Relaxed crystal structures

RbPd3O6 (C2/m), relaxed in r2SCAN:
{"group": "C2/m", "cell": {"a": 5.425, "b": 9.093, "c": 7.04, "beta": 107.36}, "sites": [["Rb", "2a", 0, 0, 0], ["Pd", "2d", 0, 0.5, 0.5], ["Pd", "4h", 0, 0.1666, 0.5], ["O", "4i", 0.1994, 0, 0.6573], ["O", "8j", 0.2293, 0.334, 0.6463]]}

RbPd3O6 (C2/m), relaxed in r2SCANh:
{"group": "C2/m", "cell": {"a": 5.389, "b": 9.043, "c": 7.048, "beta": 107.21}, "sites": [["Rb", "2a", 0, 0, 0], ["Pd", "2d", 0, 0.5, 0.5], ["Pd", "4h", 0, 0.1664, 0.5], ["O", "4i", 0.1976, 0, 0.6567], ["O", "8j", 0.2292, 0.3337, 0.6453]]}
